Relaxed structures: amorphous Si38Hf36La26 oxide

A learned potential made each cell by melting and quenching, and DFT then relaxed it at 0 K.

A cell of the glass, with its volume free (Hf13La10O67Si13), relaxed in r2SCAN+rVV10:
103
Lattice="11.2839 0 0 0 11.2839 0 0 0 11.2839" pbc="T T T"
O 7.911 1.052 0.091
O 8.007 4.59 0.054
La 3.093 9.147 0.063
O 5.415 9.478 0.06
O 0.788 6.039 0.276
Hf 7.021 10.493 0.607
La 10.3 4.597 0.717
O 10.119 11.22 0.796
O 0.009 8.174 0.948
La 3.847 4.778 1.024
O 3.203 7.079 1.287
O 4.393 2.511 1.367
La 7.045 2.741 1.558
O 3.317 11.172 1.62
O 5.919 0.511 1.738
Si 4.399 1.03 1.994
O 8.009 9.626 2.129
O 1.946 4.656 2.151
Hf 1.204 6.837 2.165
O 9.736 2.744 2.285
O 5.888 4.899 2.296
O 0.867 0.937 2.456
O 6.776 7.323 2.546
La 10.572 9.825 2.497
O 2.064 9.143 2.612
O 10.842 5.602 2.745
Si 11.013 1.963 3.008
La 4.212 8.049 3.162
Si 6.766 5.817 3.266
Si 7.466 8.636 3.297
Hf 2.263 11.071 3.519
O 4.069 1.125 3.622
O 8.263 5.268 3.559
O 6.772 2.403 3.791
O 2.519 6.49 3.822
O 0.069 7.763 3.797
O 0.409 3.149 3.897
O 10.105 0.972 3.976
Hf 1.966 4.454 4.121
O 8.765 8.12 4.09
O 6.23 9.321 4.073
Hf 9.924 6.441 4.33
O 3.787 3.704 4.462
O 0.552 10.245 4.567
O 5.973 6.177 4.662
O 3.593 9.987 4.665
Hf 5.139 2.325 4.945
La 8.84 2.968 4.888
O 1.541 1.089 5.244
O 0.754 5.606 5.495
La 1.678 8.183 5.461
O 4.174 7.772 5.626
Hf 10.825 0.301 5.791
O 6.08 0.434 5.876
O 8.703 0.549 5.929
Hf 5.214 9.802 5.866
Si 5.522 6.935 6.03
O 6.668 3.455 6.092
O 9.398 5.764 6.15
Si 2.208 1.966 6.415
O 1.871 3.561 6.363
O 3.785 1.563 6.509
O 10.545 2.198 6.488
O 6.394 8.219 6.518
Si 7.408 0.45 6.865
Si 1.222 4.989 6.94
O 2.209 9.906 7.146
O 5.371 5.963 7.282
O 0.194 7.691 7.347
O 10.741 10.394 7.481
O 2.463 5.805 7.552
Si 6.703 3.251 7.677
O 7.496 10.403 7.745
O 4.804 10.137 7.83
O 1.672 1.421 7.867
O 7.298 1.748 7.887
Hf 9.969 6.565 7.93
O 0.026 4.753 7.996
O 5.152 3.411 8.184
O 8.597 7.94 8.227
Hf 3.292 0.065 8.266
La 10.949 2.422 8.649
Hf 0.948 9.263 8.565
O 7.617 4.212 8.667
Hf 4.063 5.817 8.758
Hf 9.188 9.846 8.814
La 6.242 8.435 9.053
O 4.063 7.61 9.41
O 9.686 0.49 9.479
O 4.151 1.387 9.608
Si 4.604 2.901 9.654
O 2.166 10.52 9.679
O 1.491 7.839 9.928
O 10.632 8.907 9.864
O 3.527 4.108 9.962
O 5.921 5.826 9.992
O 10.231 6.403 9.999
Si 6.943 4.596 10.151
O 7.881 9.648 10.327
O 5.95 3.281 10.568
Si 0.083 7.415 10.718
O 10.242 2.46 10.907
Si 9.527 0.98 11.038

A cell of the glass, with its volume free (Hf12La8O64Si14), relaxed in r2SCAN+rVV10:
98
Lattice="11.0179 0 0 0 11.0179 0 0 0 11.0179" pbc="T T T"
O 5.588 2.723 0.078
La 9.321 1.784 0.262
O 10.573 7.225 0.339
La 5.532 0.538 0.692
O 0.123 2.948 0.809
O 8.578 8.702 0.958
La 6.389 7.762 1.235
O 8.211 3.802 1.337
O 1.413 5.132 1.382
O 6.19 5.341 1.422
O 7.815 0.528 1.67
O 1.618 10.124 1.658
O 4.12 6.963 1.963
O 2.262 1.958 2.095
Si 0.707 2.359 2.147
Hf 10.04 7.559 2.14
Hf 3.069 8.713 2.064
O 5.098 9.49 2.089
O 10.806 0.916 2.253
Si 7.587 4.937 2.304
O 8.386 6.36 2.29
O 1.4 7.584 2.45
Si 0.481 10.504 2.708
Si 1.464 5.951 2.765
O 10.15 9.581 2.763
O 4.517 0.828 2.905
O 4.326 3.398 2.925
Hf 4.629 5.357 3.127
Si 3.487 2.059 3.159
Hf 8.559 0.091 3.414
O 11.004 5.897 3.462
O 0.387 3.063 3.577
O 6.931 4.498 3.685
O 2.697 5.503 3.7
O 7.421 9.09 3.665
O 9.029 1.994 4.033
O 3.319 9.581 3.979
Hf 5.376 10.233 4.017
O 0.925 10.713 4.236
O 6.835 0.547 4.302
O 5.571 6.716 4.275
O 2.816 1.842 4.644
O 9.558 7.573 4.616
Si 10.302 2.735 4.721
Si 8.372 8.619 4.953
La 6.873 2.777 5.214
O 8.978 10.044 5.422
Hf 2.461 10.701 5.414
O 9.925 4.141 5.457
Hf 10.612 6.115 5.571
Si 5.846 7.522 5.602
O 5.297 9.021 5.636
O 4.7 3.965 5.671
O 4.501 0.38 5.84
O 10.835 1.612 5.824
O 7.433 7.796 6.028
O 1.258 6.919 6.339
Hf 3.281 2.804 6.475
O 8.344 2.058 6.808
O 1.344 3.434 6.77
O 1.814 9.469 6.856
O 7.083 4.423 6.968
O 5.254 6.853 6.963
Si 0.714 2.001 7.143
O 2.079 1.047 7.165
Si 5.104 0.339 7.392
Hf 5.286 4.934 7.428
O 9.837 6.149 7.396
La 9.019 0.18 7.531
Si 1.553 7.986 7.523
O 6.646 10.889 7.539
O 4.767 1.898 7.825
La 9.155 3.922 7.961
O 3.517 4.049 8.017
O 4.314 10.261 8.292
O 10.821 1.725 8.435
La 6.181 8.638 8.416
O 2.929 7.846 8.466
O 0.369 8.159 8.62
O 8.532 8.367 9.296
O 5.49 4.597 9.395
La 2.268 10.512 9.39
Hf 10.032 6.78 9.472
O 8.027 2.798 9.712
Hf 4.082 2.969 9.746
O 0.27 5.158 9.796
O 8.336 5.57 9.806
O 5.058 7.393 10.036
Si 3.435 7.469 10.004
O 9.287 10.721 10.101
O 3.618 1.031 10.257
O 2.626 6.188 10.442
O 2.449 3.642 10.531
Si 8.4 9.448 10.544
O 6.759 9.746 10.539
Hf 7.027 4.235 10.627
Si 1.567 4.976 10.773
O 3.083 8.796 10.938

A cell of the glass, with its volume free (Hf13La10O67Si13), relaxed in r2SCAN+rVV10:
103
Lattice="11.2843 0 0 0 11.2843 0 0 0 11.2843" pbc="T T T"
O 0.723 6.347 0.065
O 6.108 4.284 0.34
O 2.996 3.041 0.423
Si 2.15 7.057 0.393
La 5.622 10.658 0.67
O 9.545 1.718 0.752
O 10.606 10.057 0.76
O 8.645 8.423 1.006
O 0.561 2.925 1.136
O 3.31 6.211 1.182
Hf 1.704 10.313 1.182
O 1.872 8.369 1.313
O 8.088 10.968 1.323
La 9.883 6.232 1.356
O 5.079 1.855 1.497
La 5.666 6.65 1.701
Si 9.167 9.818 1.694
Si 10.371 2.632 1.8
La 7.289 2.67 1.871
O 9.445 3.96 1.892
O 3.409 11.025 1.872
La 2.357 4.457 2.432
O 5.573 8.842 2.482
O 7.803 6.168 2.721
O 0.787 10.986 2.732
O 0.247 5.711 2.903
Hf 3.967 1.252 3.085
O 4.734 4.52 3.116
O 9.498 9.577 3.235
O 10.577 2.063 3.345
O 2.23 2.267 3.279
O 5.419 11.129 3.593
O 7.779 1.632 3.842
Si 5.456 9.495 3.955
Si 7.299 6.048 4.247
Hf 1.095 0.822 4.266
O 5.864 6.794 4.344
O 5.27 2.297 4.407
Si 0.639 6.186 4.392
Si 5.4 3.94 4.488
O 7.006 4.414 4.485
O 2.2 5.761 4.512
O 0.474 7.816 4.551
O 3.018 0.585 4.922
O 4.165 9.073 4.874
O 6.753 9.643 4.951
Hf 9.305 1.927 5.08
Hf 6.586 0.567 5.255
O 8.403 6.663 5.286
La 8.985 9.149 5.359
O 1.237 10.228 5.38
O 11.02 5.488 5.518
La 3.915 6.692 5.733
O 8.587 0.195 5.807
O 11.09 1.262 5.759
O 4.655 4.38 5.856
Si 0.838 8.736 5.855
Hf 3.246 10.327 6.32
O 4.985 0.108 6.479
O 6.831 2.128 6.506
O 9.308 3.35 6.573
Hf 9.392 5.38 6.615
O 2.186 8.258 6.65
O 10.853 8.664 6.851
La 4.311 2.317 7.156
O 7.314 5.161 7.33
O 1.85 2.888 7.403
O 5.162 7.117 7.72
O 2.163 0.187 7.763
La 11.27 1.485 8.034
Hf 7.649 3.073 8.09
Si 6.564 6.372 8.134
O 1.846 5.373 8.324
O 10.089 5.895 8.276
O 3.872 9.585 8.27
O 7.614 7.567 8.443
Si 2.096 3.854 8.685
O 8.872 1.688 8.807
La 0.579 7.16 8.769
O 5.878 2.808 8.887
O 3.587 3.544 9.231
O 6.011 5.707 9.53
Hf 4.44 8.148 9.537
Hf 2.852 10.882 9.558
O 10.353 11.168 9.677
O 1.06 3.089 9.824
O 8.161 4.059 9.85
O 10.043 8.495 9.943
O 4.262 0.87 10.042
O 7.626 10.23 10.12
O 2.806 7.278 10.161
O 1.153 9.663 10.224
Hf 7.968 8.293 10.305
Si 10.829 9.831 10.413
Si 7.107 5.013 10.54
Hf 8.539 0.701 10.553
Hf 4.877 2.651 10.691
O 3.766 9.629 10.847
O 5.942 8.211 10.866
O 1.627 0.784 11.049
O 6.809 1.565 11.034
Si 1.589 2.414 11.242
O 7.849 6.286 11.223

A cell of the glass, with its volume free (Hf13La8O64Si13), relaxed in r2SCAN+rVV10:
98
Lattice="10.9638 0 0 0 10.9638 0 0 0 10.9638" pbc="T T T"
O 7.673 0.107 0.045
O 5.241 9.825 0.05
La 0.328 9.182 0.235
O 8.031 5.446 0.373
O 0.539 0.742 0.503
O 3.184 1.13 0.461
La 5.022 2.857 0.496
O 10.427 6.885 0.463
O 3.926 4.849 0.657
Si 4.328 6.406 0.826
Hf 8.547 7.349 0.821
Si 6.469 10.483 0.882
O 9.34 3.456 0.954
La 1.117 5.412 1.042
Hf 3.661 10.27 1.406
O 5.676 6.925 1.503
O 2.997 6.974 1.632
O 5.563 0.497 1.848
O 7.158 9.323 1.881
O 9.642 8.802 1.979
O 1.525 3.302 2.057
O 6.247 4.063 2.153
O 1.734 9.583 2.16
La 10.378 1.928 2.578
Hf 8.14 4.661 2.62
O 7.868 6.742 2.712
O 8.903 0.26 2.766
Si 8.593 9.701 2.801
O 4.441 8.922 2.851
O 4.096 2.735 3.006
O 10.223 5.04 3.015
O 3.104 0.294 3.223
Si 2.599 3.318 3.212
O 1.049 6.859 3.315
Hf 6.236 7.879 3.266
O 8.447 2.853 3.479
O 3.073 4.853 3.725
Hf 2.992 7.465 3.683
Si 1.839 10.31 3.651
Hf 5.314 4.355 3.926
Si 10.864 6.032 4.123
O 5.039 6.505 4.127
O 0.727 0.361 4.215
O 7.971 9.085 4.174
La 5.11 0.572 4.324
O 1.762 2.868 4.547
O 7.202 4.749 4.515
O 2.25 9.104 4.658
O 9.709 6.881 4.898
O 5.755 2.683 5.05
O 5.67 8.819 5.31
O 7.255 0.638 5.4
O 9.898 1.969 5.425
Hf 7.947 2.708 5.41
O 0.659 5.324 5.369
O 3 6.742 5.66
Hf 2.455 4.607 5.781
Hf 0.719 1.655 5.931
O 4.547 4.618 6.086
Hf 7.338 9.763 6.1
Si 9.39 7.169 6.455
La 5.244 6.95 6.582
O 4.494 0.811 6.678
O 8.771 4.059 6.669
O 7.873 7.628 6.685
O 2.625 2.716 6.752
O 10.458 8.45 6.779
O 0.706 10.862 6.943
Hf 4.821 2.754 7.02
O 8.96 10.397 7.106
La 1.502 7.322 7.324
O 6.769 2.752 7.508
O 0.248 3.374 7.508
O 10.115 6.064 7.471
Si 10.455 9.976 7.462
Si 9.917 4.387 7.704
O 2.229 5.204 7.754
O 6.559 9.859 8.025
O 3.541 8.389 8.226
Hf 2.142 3.365 8.646
La 4.255 10.775 8.763
O 8.487 1.287 8.866
O 4.127 3.331 8.854
Si 7.151 2.13 8.972
O 2.065 1.242 9.128
O 10.351 9.842 9.075
Hf 8.175 10.238 9.213
O 9.574 4.346 9.319
O 5.804 1.37 9.491
O 1.636 7.323 9.76
Si 3.104 8.007 9.779
O 7.279 3.326 10.118
O 4.294 7.058 10.28
O 8.251 8.52 10.251
O 1.489 3.193 10.546
Si 8.637 4.112 10.624
O 2.812 9.406 10.607
Si 1.718 1.536 10.719

A cell of the glass, with its volume free (Hf13La8O66Si14), relaxed in r2SCAN+rVV10:
101
Lattice="11.413 0 0 0 11.413 0 0 0 11.413" pbc="T T T"
Hf 4.101 0.007 0.091
Si 1.243 1.47 0.072
Hf 4.227 8.253 0.11
O 8.552 4.067 0.257
Si 7.736 0.476 0.444
O 10.718 9.065 0.436
O 8.298 10.344 0.44
Si 9.139 9 0.681
O 6.098 0.51 0.764
O 3.556 4.716 0.815
O 4.789 9.783 1.28
O 8.379 1.383 1.641
O 3.373 7.262 1.591
O 1.288 1.674 1.736
La 11.255 3.749 1.716
O 10.674 5.995 1.718
La 8.329 5.922 1.868
O 3.653 0.599 2.14
Si 3.212 5.716 2.052
O 8.731 8.468 2.207
O 6.553 4.21 2.584
O 1.695 5.506 2.641
Hf 5.495 11.163 2.821
Si 2.23 0.918 2.855
Hf 7.624 2.532 3.047
O 9.194 3.92 3.069
O 7.293 10.495 3.066
O 1.47 10.954 3.165
O 4.267 5.453 3.269
O 9.971 10.393 3.309
Hf 0.172 6.685 3.378
Si 8.577 9.619 3.414
O 5.88 1.615 3.498
Si 5.779 5.118 3.726
O 6.779 6.418 3.81
O 9.581 6.404 3.977
O 0.112 3.186 4.098
O 2.401 1.85 4.178
O 0.495 8.378 4.389
Hf 0.141 10.376 4.467
O 4.897 10.791 4.694
O 8.271 2.12 4.919
Hf 10.035 4.396 4.875
O 8.366 8.964 4.874
O 5.673 4.278 5.106
O 10.563 0.737 5.185
O 0.213 5.694 5.155
La 4.47 2.257 5.431
Hf 8.121 6.984 5.353
Hf 0.835 2.099 5.651
O 1.556 0.026 5.834
Si 9.386 1.578 5.959
O 8.49 5.061 5.963
Si 5.21 10.582 6.255
O 10.287 2.927 6.36
O 6.52 6.97 6.577
O 11.179 9.889 6.586
O 2.07 3.313 6.742
La 0.263 7.425 6.77
O 9.48 7.551 6.842
O 6.709 10.788 6.817
O 4.65 9.192 6.863
O 4.237 0.18 7.118
Si 0.764 11.055 7.228
O 8.851 0.898 7.322
O 5.621 2.665 7.299
La 6.733 4.615 7.373
La 8.758 9.67 7.529
O 0.286 1.114 7.643
Hf 5.291 7.619 8.012
O 1.815 5.768 8.067
O 3.045 7.984 8.077
Si 1.738 4.079 8.188
O 1.619 10.389 8.435
La 6.569 1.15 8.587
O 0.241 3.801 8.62
Hf 3.638 10.125 8.607
O 4.993 5.776 8.665
O 7.161 8.102 8.945
O 8.111 3.341 9.016
Si 2.218 7.018 9.084
La 10.248 2.133 9.227
O 10.288 10.059 9.158
O 2.935 3.778 9.265
O 0.846 7.813 9.42
O 4.866 8.832 9.607
O 4.785 0.044 9.662
O 7.669 5.718 9.822
Hf 4.224 4.768 10.335
Si 7.284 7.229 10.299
Hf 0.381 9.695 10.275
O 8.097 1.023 10.392
Si 7.623 4.14 10.368
O 3.123 6.633 10.368
O 6.009 3.805 10.482
O 2.867 9.834 10.778
O 0.459 0.178 10.945
O 2.783 1.418 11.047
O 0.298 2.725 11.113
O 8.527 7.74 11.229
O 5.972 7.109 11.292
